Relaxed structures from a DFT study of these cases:
- the reaction C2H3O2* + H* → CH4 + CO2* at a full inhibitor layer of acetic acid (bound by AcOH + NH2* → C2H3O2* + NH3; 4.3 per nm²) on amorphous Si3N4 with 4.3 NH2 and 4.3 NH per nm²
- the reaction C2H3O2* + H* → AcOH at a full inhibitor layer of acetic acid (bound by AcOH + NH2* → C2H3O2* + NH3; 4.3 per nm²) on amorphous Si3N4 with 4.3 NH2 and 4.3 NH per nm²

They can include metastable forms and reference structures, such as a clean host or a free molecule. Learned potentials proposed many of the starting structures, and made any amorphous part.

A slab (C8H29N41O8Si31), relaxed in r2SCAN+rVV10 with the first 39 atoms held:
117
Lattice="10.7284 0 0 0.5929 10.8538 0 0 0 27.5" pbc="T T F"
H 2.188 4.547 6
H 5.754 2.33 6.18
H 10.494 4.261 6.169
H 3.997 7.335 6.398
H 6.981 8.052 6.417
H 3.483 2.948 6.589
H 6.258 10.457 6.727
H 5.228 4.859 6.786
Si 1.007 4.577 6.898
H 1.956 8.568 7.009
H 10.335 1.802 7.178
N 3.734 6.919 7.282
Si 5.192 1.868 7.478
N 3.711 2.662 7.536
N 8.811 6.255 7.483
H 2.967 10.382 7.474
N 5.474 0.144 7.553
H 8.732 0.884 7.605
H 11.187 8.916 7.608
N 0.959 6.191 7.706
Si 7.428 7.49 7.714
N 8.138 0.096 7.828
Si 4.791 5.75 7.882
Si 2.231 7.385 7.867
N 10.335 8.554 8.019
N 1.193 3.546 8.275
Si 10.277 6.88 8.401
N 3.258 10.443 8.433
Si 10.619 2.415 8.501
N 6.178 6.616 8.522
Si 6.697 0.455 8.707
N 6.376 2.136 8.839
Si 2.889 3.427 8.774
Si 9.291 9.658 8.783
Si 8.696 4.95 8.914
N 7.897 8.588 8.904
N 9.094 3.269 8.985
N 3.942 4.813 9.137
N 2.371 7.853 9.543
Si 2.26 0.795 9.617
N 0.536 1.136 9.567
Si 3.466 9.261 9.64
Si 7.498 3.033 9.835
N 9.8 5.958 9.797
N 7.26 4.738 9.868
N 3.086 2.26 9.989
N 4.962 8.63 10.001
Si 6.601 8.942 9.984
Si 6.394 6.178 10.202
N 7.09 10.533 10.342
N 9.641 10.511 10.314
Si 3.929 5.078 10.835
N 3.409 10.561 10.814
Si 10.521 0.261 10.903
Si 1.973 7.065 11.107
N 6.98 7.623 11.062
N 5.004 6.285 11.231
N 2.301 5.335 11.272
N 7.785 2.478 11.458
Si 10.003 5.729 11.5
Si 8.412 10.34 11.5
Si 3.664 2.442 11.612
N 4.667 3.778 11.622
Si 4.723 7.94 11.644
N 0.963 9.688 11.641
N 10.533 4.086 11.806
N 0.389 7.046 11.753
N 3.05 8.015 12.134
N 4.743 1.243 12.195
Si 8.182 7.412 12.156
N 10.458 1.354 12.272
Si 9.428 2.776 12.272
Si 1.447 4.228 12.334
Si 4.362 10.691 12.275
N 8.977 8.864 12.355
Si 6.437 1.754 12.502
N 2.214 2.682 12.549
N 8.698 5.951 12.535
Si 10.675 8.553 12.454
H 4.919 4.093 12.558
N 5.23 9.25 12.687
N 7.252 0.296 12.881
Si 2.148 9.358 12.867
H 6.177 9.457 12.984
Si 1.268 1.387 13.195
N 2.933 10.839 13.326
H 7.83 0.31 13.723
O 6.315 2.804 13.764
O 9.083 3.139 13.841
O 1.367 4.908 13.879
N 0.883 8.775 13.899
O 3.595 5.152 14.03
C 2.498 5.255 14.528
H 0.993 8.056 14.6
O 0.722 1.666 14.726
H 4.345 1.249 14.92
C 8.91 2.588 15.045
C 5.883 2.709 15.066
H 5.954 0.581 15.231
O 8.538 1.448 15.22
C 5.276 1.403 15.467
O 6.025 3.654 15.787
C 1.437 1.795 15.874
C 2.253 5.765 15.913
O 2.378 2.537 15.968
H 10.214 3.948 16.016
H 8.519 4.422 15.999
H 1.233 6.121 16.043
C 9.194 3.575 16.13
H 2.982 6.538 16.149
H 5.062 1.422 16.531
H 2.42 4.929 16.595
H 1.718 10.739 16.691
C 0.892 0.921 16.954
H 10.533 0.991 16.983
H 9.042 3.127 17.108
H 1.34 1.17 17.912

A slab (C9H29N41O10Si31), relaxed in r2SCAN+rVV10 with the first 39 atoms held:
120
Lattice="10.7284 0 0 0.5929 10.8538 0 0 0 27.5" pbc="T T F"
H 2.188 4.547 6
H 5.754 2.33 6.18
H 10.494 4.261 6.169
H 3.997 7.335 6.398
H 6.981 8.052 6.417
H 3.483 2.948 6.589
H 6.258 10.457 6.727
H 5.228 4.859 6.786
Si 1.007 4.577 6.898
H 1.956 8.568 7.009
H 10.335 1.802 7.178
N 3.734 6.919 7.282
Si 5.192 1.868 7.478
N 3.711 2.662 7.536
N 8.811 6.255 7.483
H 2.967 10.382 7.474
N 5.474 0.144 7.553
H 8.732 0.884 7.605
H 11.187 8.916 7.608
N 0.959 6.191 7.706
Si 7.428 7.49 7.714
N 8.138 0.096 7.828
Si 4.791 5.75 7.882
Si 2.231 7.385 7.867
N 10.335 8.554 8.019
N 1.193 3.546 8.275
Si 10.277 6.88 8.401
N 3.258 10.443 8.433
Si 10.619 2.415 8.501
N 6.178 6.616 8.522
Si 6.697 0.455 8.707
N 6.376 2.136 8.839
Si 2.889 3.427 8.774
Si 9.291 9.658 8.783
Si 8.696 4.95 8.914
N 7.897 8.588 8.904
N 9.094 3.269 8.985
N 3.942 4.813 9.137
N 2.371 7.853 9.543
Si 2.268 0.792 9.624
N 0.546 1.152 9.581
Si 3.474 9.262 9.636
Si 7.493 3.034 9.84
N 9.774 5.978 9.807
N 7.272 4.741 9.884
N 3.091 2.258 9.984
N 4.972 8.636 10.006
Si 6.63 8.921 10.012
Si 6.42 6.193 10.205
N 7.095 10.528 10.339
N 9.637 10.549 10.306
Si 3.918 5.072 10.827
N 3.435 10.552 10.817
Si 10.513 0.28 10.907
Si 1.957 7.066 11.103
N 7.017 7.595 11.059
N 5.008 6.263 11.222
N 2.286 5.335 11.266
N 7.766 2.507 11.48
Si 9.981 5.79 11.49
Si 8.417 10.339 11.505
Si 3.653 2.44 11.607
N 4.648 3.781 11.636
Si 4.71 7.905 11.593
N 0.96 9.694 11.607
N 11.101 7.063 11.751
N 10.468 4.143 11.854
N 4.75 1.239 12.148
N 3.045 8 12.131
N 10.459 1.368 12.302
Si 9.407 2.769 12.29
Si 1.419 4.24 12.33
N 8.966 8.868 12.32
Si 4.378 10.699 12.29
Si 10.635 8.581 12.422
Si 6.42 1.747 12.519
N 2.192 2.696 12.526
Si 7.86 7.587 12.518
H 4.856 4.113 12.575
N 8.679 6.108 12.602
N 5.279 9.208 12.655
Si 2.133 9.362 12.837
N 7.278 0.326 12.87
Si 1.284 1.394 13.222
H 8.522 5.405 13.313
N 2.934 10.829 13.309
H 7.718 0.202 13.776
O 6.277 2.775 13.823
O 9.033 3.21 13.846
O 6.806 7.883 13.77
C 5.984 8.998 13.828
O 1.348 4.954 13.862
N 0.86 8.803 13.866
O 3.574 5.121 14.103
C 2.456 5.305 14.536
H 0.954 8.116 14.599
O 0.854 1.812 14.747
O 5.908 9.663 14.822
O 4.466 1.939 14.908
C 5.379 2.716 14.863
C 8.926 2.628 15.067
O 8.622 1.477 15.233
H 6.016 4.665 15.486
H 2.902 0.206 15.882
C 1.523 1.795 15.946
C 5.698 3.719 15.922
C 2.171 5.921 15.868
H 1.167 6.341 15.915
H 8.678 4.537 15.994
C 9.236 3.612 16.149
H 10.3 3.851 16.09
H 2.929 6.667 16.099
H 1.829 10.546 16.158
C 1.976 0.453 16.407
H 6.514 3.32 16.529
O 1.648 2.821 16.559
H 4.825 3.86 16.552
H 2.224 5.122 16.611
H 9.014 3.186 17.124
H 2.168 0.489 17.476
